Relaxed structures from a DFT study of the Σ67 (972)[-111] symmetric tilt grain boundary in bcc Mo

They can include metastable forms and reference structures, such as a clean host or a free molecule. Learned potentials proposed many of the starting structures, and made any amorphous part.

The cleaved cell (Mo124), relaxed in r2SCAN:
124
Lattice="2.7287 0 0 0.9096 21.0576 0 0 0 47.1853" pbc="T T F"
Mo 3.394 18.98 6.452
Mo 0.686 7.201 6.709
Mo 1.578 16.529 6.914
Mo 1.555 4.766 7.166
Mo 2.507 14.054 7.435
Mo 2.497 2.24 7.69
Mo 0.669 11.528 7.97
Mo 1.584 20.807 8.11
Mo 1.59 9.022 8.38
Mo 2.532 18.275 8.701
Mo 2.527 6.491 8.965
Mo 0.689 15.752 9.248
Mo 0.686 3.972 9.496
Mo 1.604 13.238 9.784
Mo 1.629 1.457 10.039
Mo 2.533 10.737 10.306
Mo 3.435 20.014 10.583
Mo 0.701 8.233 10.849
Mo 1.605 17.488 11.176
Mo 1.594 5.701 11.43
Mo 2.512 14.967 11.706
Mo 2.499 3.174 11.954
Mo 0.689 12.447 12.242
Mo 0.692 0.657 12.508
Mo 1.59 9.938 12.78
Mo 2.503 19.212 13.06
Mo 2.49 7.438 13.32
Mo 3.438 16.698 13.612
Mo 0.691 4.917 13.853
Mo 1.618 14.195 14.159
Mo 1.602 2.396 14.402
Mo 2.523 11.68 14.7
Mo 3.43 20.94 14.96
Mo 0.682 9.179 15.233
Mo 1.619 18.437 15.509
Mo 1.585 6.661 15.746
Mo 2.531 15.927 16.072
Mo 2.495 4.121 16.29
Mo 0.719 13.418 16.596
Mo 0.698 1.583 16.863
Mo 1.614 10.894 17.171
Mo 2.51 20.15 17.424
Mo 2.473 8.391 17.676
Mo 3.434 17.662 17.97
Mo 0.638 5.85 18.156
Mo 1.646 15.165 18.534
Mo 1.576 3.277 18.713
Mo 2.582 12.687 19.006
Mo 2.525 0.778 19.379
Mo 0.703 10.079 19.67
Mo 1.585 19.378 19.881
Mo 1.485 7.581 20.073
Mo 2.495 16.866 20.42
Mo 2.409 4.954 20.513
Mo 0.84 14.524 21.092
Mo 0.761 2.562 21.181
Mo 1.828 12.027 21.306
Mo 2.505 20.975 21.928
Mo 0.448 6.465 22.303
Mo 3.289 18.427 22.251
Mo 2.2 8.931 22.362
Mo 1.031 11.141 23.415
Mo 0.087 1.93 23.512
Mo 2.854 13.686 23.507
Mo 2.038 4.456 23.818
Mo 2.062 16.264 23.807
Mo 1.199 7.081 24.586
Mo 1.256 18.896 24.619
Mo 2.958 9.5 25.145
Mo 2.031 0.255 25.253
Mo 1.996 12.11 25.643
Mo 1.106 2.809 25.844
Mo 1.123 14.627 25.928
Mo 0.238 5.274 26.358
Mo 2.987 17.09 26.425
Mo 2.053 7.805 26.999
Mo 2.069 19.586 27.089
Mo 1.12 10.359 27.522
Mo 0.229 1.054 27.693
Mo 2.929 12.911 27.991
Mo 2.04 3.568 28.279
Mo 2.046 15.402 28.424
Mo 1.148 6.077 28.839
Mo 1.16 17.875 28.966
Mo 2.943 8.615 29.406
Mo 2.971 20.38 29.56
Mo 2.027 11.154 29.921
Mo 1.153 1.841 30.155
Mo 1.12 13.681 30.415
Mo 0.229 4.36 30.727
Mo 2.96 16.174 30.906
Mo 2.042 6.879 31.282
Mo 2.06 18.669 31.46
Mo 1.128 9.411 31.834
Mo 0.249 0.113 32.032
Mo 2.939 11.933 32.347
Mo 2.046 2.63 32.601
Mo 2.018 14.447 32.858
Mo 1.135 5.145 33.174
Mo 1.138 16.946 33.374
Mo 2.953 7.663 33.736
Mo 2.957 19.447 33.929
Mo 2.013 10.196 34.251
Mo 1.15 0.906 34.472
Mo 1.121 12.721 34.759
Mo 0.252 3.436 35.078
Mo 2.946 15.242 35.324
Mo 2.076 5.937 35.648
Mo 2.065 17.736 35.847
Mo 1.104 8.451 36.158
Mo 1.142 20.241 36.398
Mo 2.934 10.984 36.7
Mo 2.077 1.697 36.947
Mo 2.056 13.528 37.221
Mo 1.147 4.211 37.55
Mo 1.097 16.05 37.786
Mo 2.974 6.741 37.98
Mo 2.946 18.516 38.215
Mo 2.087 9.232 38.621
Mo 2.012 21.025 38.741
Mo 0.246 2.386 39.214
Mo 1.015 11.786 39.158
Mo 2.853 14.259 39.473
Mo 2.915 10.116 40.734
